Relaxed structures from a DFT study of PH3 adsorbed on θ-TaN(0001), with a full layer of NH in the places of the next N

They can include metastable forms and reference structures, such as a clean host or a free molecule. Learned potentials proposed many of the starting structures, and made any amorphous part.

A slab (H15N48PTa48), relaxed in r2SCAN+rVV10 with the first 36 atoms held:
112
Lattice="10.1499 0 0 -5.0749 8.79 0 0 0 28" pbc="T T F"
Ta 0 0 5
Ta 5.075 0 5
Ta 2.537 1.465 5
Ta 7.612 1.465 5
Ta 0 2.93 5
Ta 5.075 2.93 5
Ta -2.537 4.395 5
Ta 2.537 4.395 5
Ta 0 5.86 5
Ta 5.075 5.86 5
Ta -2.537 7.325 5
Ta 2.537 7.325 5
N 3.383 0 6.44
N 8.458 0 6.44
N 0.846 1.465 6.44
N 5.921 1.465 6.44
N -1.692 2.93 6.44
N 3.383 2.93 6.44
N 0.846 4.395 6.44
N 5.921 4.395 6.44
N -1.692 5.86 6.44
N 3.383 5.86 6.44
N -4.229 7.325 6.44
N 0.846 7.325 6.44
Ta 0 0 7.88
Ta 5.075 0 7.88
Ta 2.537 1.465 7.88
Ta 7.612 1.465 7.88
Ta 0 2.93 7.88
Ta 5.075 2.93 7.88
Ta -2.537 4.395 7.88
Ta 2.537 4.395 7.88
Ta 0 5.86 7.88
Ta 5.075 5.86 7.88
Ta -2.537 7.325 7.88
Ta 2.537 7.325 7.88
N 3.383 -0.001 9.313
N 8.458 -0.001 9.313
N 0.846 1.464 9.313
N 5.92 1.464 9.313
N -1.692 2.93 9.313
N 3.383 2.93 9.313
N 0.846 4.395 9.313
N 5.921 4.395 9.313
N -1.692 5.859 9.313
N 3.383 5.86 9.313
N -4.229 7.325 9.313
N 0.846 7.324 9.313
Ta 2.537 1.464 10.77
Ta 7.611 1.464 10.77
Ta 0 2.929 10.769
Ta 5.074 2.929 10.771
Ta 2.537 4.394 10.77
Ta 7.612 4.394 10.771
Ta -0.001 5.859 10.77
Ta 5.074 5.859 10.77
Ta -2.538 7.323 10.77
Ta 2.537 7.324 10.77
Ta -0.001 8.788 10.77
Ta 5.074 8.789 10.77
N 8.458 0 12.175
N 0.846 1.464 12.174
N 5.92 1.464 12.175
N -1.692 2.929 12.175
N 3.384 2.929 12.176
N 0.846 4.395 12.175
N 5.92 4.394 12.176
N -1.692 5.858 12.176
N 3.383 5.86 12.175
N -4.23 7.325 12.174
N 0.845 7.324 12.175
N -1.693 8.789 12.175
Ta 10.149 -0.001 13.638
Ta 2.537 1.463 13.639
Ta 7.611 1.465 13.636
Ta 0.001 2.929 13.635
Ta 5.075 2.928 13.64
Ta 2.538 4.394 13.638
Ta 7.612 4.392 13.642
Ta -0.001 5.858 13.638
Ta 5.074 5.859 13.634
Ta -2.539 7.322 13.639
Ta 2.537 7.325 13.638
Ta -0.003 8.787 13.637
N 3.383 0 14.872
N 8.459 0.003 14.871
N 0.846 1.467 14.871
N 5.921 1.462 14.87
N -1.686 2.929 14.869
N 3.383 2.932 14.873
N 0.847 4.396 14.87
N 5.918 4.4 14.87
N -1.69 5.862 14.874
N 3.385 5.862 14.871
N -4.229 7.326 14.871
N 0.847 7.326 14.872
H 3.387 0.007 15.884
H 8.461 0.02 15.883
H 5.937 1.444 15.881
H 0.842 1.474 15.883
H -1.647 2.903 15.88
H 3.378 2.937 15.885
H 0.847 4.395 15.882
H 5.893 4.435 15.88
H -1.677 5.874 15.886
H 3.388 5.871 15.883
H -4.232 7.336 15.883
H 0.853 7.333 15.884
H 7.252 4.463 17.726
H 5.8 2.997 17.753
P 7.137 3.132 18.209
H 6.737 3.548 19.508

A slab (H15N48PTa48), relaxed in r2SCAN+rVV10 with the first 36 atoms held:
112
Lattice="10.1499 0 0 -5.0749 8.79 0 0 0 28" pbc="T T F"
Ta 0 0 5
Ta 5.075 0 5
Ta 2.537 1.465 5
Ta 7.612 1.465 5
Ta 0 2.93 5
Ta 5.075 2.93 5
Ta -2.537 4.395 5
Ta 2.537 4.395 5
Ta 0 5.86 5
Ta 5.075 5.86 5
Ta -2.537 7.325 5
Ta 2.537 7.325 5
N 3.383 0 6.44
N 8.458 0 6.44
N 0.846 1.465 6.44
N 5.921 1.465 6.44
N -1.692 2.93 6.44
N 3.383 2.93 6.44
N 0.846 4.395 6.44
N 5.921 4.395 6.44
N -1.692 5.86 6.44
N 3.383 5.86 6.44
N -4.229 7.325 6.44
N 0.846 7.325 6.44
Ta 0 0 7.88
Ta 5.075 0 7.88
Ta 2.537 1.465 7.88
Ta 7.612 1.465 7.88
Ta 0 2.93 7.88
Ta 5.075 2.93 7.88
Ta -2.537 4.395 7.88
Ta 2.537 4.395 7.88
Ta 0 5.86 7.88
Ta 5.075 5.86 7.88
Ta -2.537 7.325 7.88
Ta 2.537 7.325 7.88
N 3.383 -0.001 9.313
N 8.458 -0.001 9.313
N 0.845 1.464 9.313
N 5.92 1.464 9.313
N -1.692 2.929 9.313
N 3.383 2.929 9.313
N 0.845 4.394 9.313
N 5.92 4.395 9.313
N -1.692 5.859 9.313
N 3.383 5.86 9.313
N -4.229 7.324 9.313
N 0.845 7.324 9.313
Ta 2.537 1.464 10.77
Ta 7.611 1.463 10.77
Ta -0.001 2.928 10.77
Ta 5.074 2.929 10.77
Ta 2.536 4.394 10.77
Ta 7.611 4.393 10.77
Ta -0.001 5.858 10.77
Ta 5.074 5.859 10.77
Ta -2.538 7.324 10.77
Ta 2.536 7.324 10.77
Ta -0.001 8.789 10.77
Ta 5.074 8.789 10.77
N 0.845 1.464 12.175
N 5.92 1.464 12.175
N 3.382 2.929 12.175
N 8.457 2.929 12.175
N 0.845 4.394 12.175
N 5.92 4.394 12.175
N -1.692 5.859 12.175
N 3.382 5.859 12.175
N 0.845 7.324 12.175
N 5.92 7.324 12.175
N -1.692 8.789 12.175
N 3.383 8.789 12.175
Ta 2.537 1.463 13.638
Ta 7.611 1.463 13.638
Ta -0.002 2.928 13.638
Ta 5.073 2.929 13.637
Ta 2.536 4.393 13.638
Ta 7.611 4.393 13.638
Ta -0.002 5.857 13.637
Ta 5.074 5.859 13.638
Ta -2.538 7.323 13.638
Ta 2.536 7.323 13.638
Ta -0.001 8.788 13.638
Ta 5.075 8.788 13.637
N 3.383 0.001 14.873
N 8.46 0.001 14.869
N 0.846 1.466 14.872
N 5.92 1.468 14.869
N -1.691 2.931 14.873
N 3.384 2.931 14.871
N 0.846 4.396 14.871
N 5.921 4.396 14.871
N -1.692 5.861 14.871
N 3.384 5.861 14.873
N -4.229 7.326 14.872
N 0.845 7.324 14.869
H 3.38 0.007 15.885
H 8.465 0.006 15.881
H 0.849 1.471 15.883
H 5.922 1.475 15.88
H -1.685 2.941 15.885
H 3.387 2.937 15.883
H 0.849 4.402 15.883
H 5.924 4.401 15.883
H -1.688 5.866 15.883
H 3.39 5.862 15.885
H -4.226 7.332 15.883
H 0.847 7.328 15.88
H 5.544 0.002 17.731
H 7.324 1.024 17.751
H 2.245 7.762 17.751
P 1.645 8.789 18.529

A slab (H15N48PTa48), relaxed in rev-vdW-DF2 with the first 36 atoms held:
112
Lattice="10.1844 0 0 -5.0922 8.8199 0 0 0 28.0952" pbc="T T F"
Ta 0 0 5.017
Ta 5.092 0 5.017
Ta 2.546 1.47 5.017
Ta 7.638 1.47 5.017
Ta 0 2.94 5.017
Ta 5.092 2.94 5.017
Ta -2.546 4.41 5.017
Ta 2.546 4.41 5.017
Ta 0 5.88 5.017
Ta 5.092 5.88 5.017
Ta -2.546 7.35 5.017
Ta 2.546 7.35 5.017
N 3.394 0 6.462
N 8.487 0 6.462
N 0.849 1.47 6.462
N 5.941 1.47 6.462
N -1.698 2.94 6.462
N 3.395 2.94 6.462
N 0.849 4.41 6.462
N 5.941 4.41 6.462
N -1.698 5.88 6.462
N 3.394 5.88 6.462
N -4.243 7.35 6.462
N 0.849 7.35 6.462
Ta 0 0 7.907
Ta 5.092 0 7.907
Ta 2.546 1.47 7.907
Ta 7.638 1.47 7.907
Ta 0 2.94 7.907
Ta 5.092 2.94 7.907
Ta -2.546 4.41 7.907
Ta 2.546 4.41 7.907
Ta 0 5.88 7.907
Ta 5.092 5.88 7.907
Ta -2.546 7.35 7.907
Ta 2.546 7.35 7.907
N 3.395 0 9.345
N 8.487 0 9.345
N 0.848 1.47 9.345
N 5.941 1.47 9.345
N -1.698 2.94 9.345
N 3.395 2.94 9.345
N 0.848 4.41 9.345
N 5.941 4.41 9.345
N -1.697 5.88 9.345
N 3.395 5.88 9.345
N -4.244 7.35 9.345
N 0.848 7.35 9.345
Ta 5.092 -0.001 10.806
Ta 2.545 1.469 10.806
Ta 7.638 1.469 10.806
Ta -0.001 2.939 10.807
Ta 5.091 2.939 10.807
Ta 2.545 4.409 10.806
Ta 7.637 4.409 10.806
Ta 0 5.879 10.806
Ta 5.091 5.879 10.807
Ta -2.547 7.349 10.806
Ta 2.546 7.349 10.806
Ta 5.092 8.819 10.807
N 3.395 0 12.215
N 8.487 0 12.216
N 0.848 1.469 12.216
N 5.941 1.47 12.215
N -1.698 2.941 12.215
N 3.394 2.939 12.215
N 0.848 4.41 12.215
N 5.94 4.411 12.217
N -1.697 5.88 12.215
N 3.394 5.879 12.216
N -4.244 7.35 12.216
N 0.849 7.35 12.215
Ta 2.545 1.467 13.683
Ta 7.637 1.471 13.68
Ta -0.001 2.938 13.683
Ta 5.091 2.939 13.683
Ta 2.545 4.407 13.68
Ta 7.637 4.41 13.683
Ta 0 5.879 13.682
Ta 5.09 5.879 13.686
Ta -2.546 7.349 13.679
Ta 2.546 7.349 13.68
Ta 0 8.819 13.682
Ta 5.09 8.818 13.685
N 3.396 0 14.922
N 8.484 0.003 14.92
N 0.85 1.472 14.925
N 5.942 1.471 14.922
N -1.697 2.942 14.922
N 3.395 2.94 14.922
N 0.85 4.411 14.922
N 5.942 4.41 14.925
N -1.696 5.882 14.922
N 3.391 5.878 14.92
N -4.238 7.351 14.921
N 0.851 7.351 14.922
H 3.403 0.003 15.943
H 8.454 0.012 15.941
H 0.856 1.484 15.947
H 5.946 1.472 15.944
H -1.696 2.946 15.944
H 3.396 2.947 15.944
H 0.854 4.42 15.944
H 5.948 4.407 15.947
H -1.69 5.889 15.943
H 3.359 5.88 15.94
H -4.193 7.357 15.94
H 0.864 7.355 15.943
H 5.107 6.297 17.873
H 5.037 8.368 17.861
P 4.175 7.304 18.277
H 4.669 7.329 19.621

A slab (H15N48PTa48), relaxed in vdW-DF2 with the first 36 atoms held:
112
Lattice="10.427 0 0 -5.2135 9.03 0 0 0 28.7644" pbc="T T F"
Ta 0 0 5.136
Ta 5.214 0 5.136
Ta 2.606 1.505 5.136
Ta 7.82 1.505 5.136
Ta 0 3.01 5.136
Ta 5.214 3.01 5.136
Ta -2.606 4.515 5.136
Ta 2.606 4.515 5.136
Ta 0 6.02 5.136
Ta 5.213 6.02 5.136
Ta -2.606 7.525 5.136
Ta 2.606 7.525 5.136
N 3.475 0 6.616
N 8.689 0 6.616
N 0.869 1.505 6.616
N 6.083 1.505 6.616
N -1.738 3.01 6.616
N 3.475 3.01 6.616
N 0.869 4.515 6.616
N 6.083 4.515 6.616
N -1.738 6.02 6.616
N 3.475 6.02 6.616
N -4.345 7.525 6.616
N 0.869 7.525 6.616
Ta 0 0 8.095
Ta 5.214 0 8.095
Ta 2.606 1.505 8.095
Ta 7.82 1.505 8.095
Ta 0 3.01 8.095
Ta 5.214 3.01 8.095
Ta -2.606 4.515 8.095
Ta 2.606 4.515 8.095
Ta 0 6.02 8.095
Ta 5.213 6.02 8.095
Ta -2.606 7.525 8.095
Ta 2.606 7.525 8.095
N 3.475 0 9.566
N 8.689 0 9.566
N 0.868 1.504 9.566
N 6.082 1.505 9.566
N -1.738 3.01 9.566
N 3.475 3.009 9.566
N 0.868 4.514 9.566
N 6.082 4.515 9.566
N -1.738 6.019 9.566
N 3.475 6.019 9.566
N -4.345 7.525 9.566
N 0.869 7.525 9.566
Ta 5.213 -0.001 11.065
Ta 2.606 1.504 11.065
Ta 7.819 1.504 11.065
Ta -0.001 3.009 11.065
Ta 5.213 3.009 11.065
Ta 2.606 4.513 11.064
Ta 7.819 4.514 11.065
Ta -0.001 6.019 11.065
Ta 5.213 6.019 11.065
Ta -2.607 7.524 11.064
Ta 2.606 7.524 11.064
Ta 5.213 9.029 11.065
N 3.476 -0.001 12.506
N 8.688 0 12.506
N 0.868 1.504 12.507
N 6.082 1.505 12.506
N -1.739 3.01 12.506
N 3.475 3.009 12.506
N 0.868 4.514 12.506
N 6.081 4.515 12.508
N -1.738 6.019 12.506
N 3.475 6.019 12.506
N -4.345 7.524 12.507
N 0.869 7.524 12.506
Ta 2.605 1.502 14.011
Ta 7.819 1.506 14.008
Ta -0.001 3.008 14.011
Ta 5.212 3.009 14.011
Ta 2.606 4.511 14.008
Ta 7.819 4.515 14.011
Ta 0 6.019 14.011
Ta 5.211 6.019 14.014
Ta -2.606 7.524 14.007
Ta 2.607 7.524 14.008
Ta 0 9.028 14.011
Ta 5.211 9.028 14.013
N 3.476 0 15.259
N 8.686 0.003 15.259
N 0.87 1.506 15.263
N 6.083 1.506 15.26
N -1.738 3.011 15.26
N 3.475 3.01 15.26
N 0.87 4.516 15.26
N 6.083 4.516 15.263
N -1.737 6.021 15.259
N 3.471 6.018 15.258
N -4.339 7.526 15.259
N 0.87 7.526 15.26
H 3.481 0.001 16.277
H 8.661 0.014 16.274
H 0.874 1.513 16.28
H 6.086 1.506 16.277
H -1.737 3.014 16.277
H 3.475 3.014 16.277
H 0.873 4.522 16.277
H 6.087 4.514 16.28
H -1.733 6.027 16.277
H 3.441 6.012 16.274
H -4.3 7.531 16.273
H 0.88 7.527 16.277
H 5.211 6.44 18.267
H 5.078 8.509 18.256
P 4.267 7.42 18.688
H 4.765 7.459 20.022
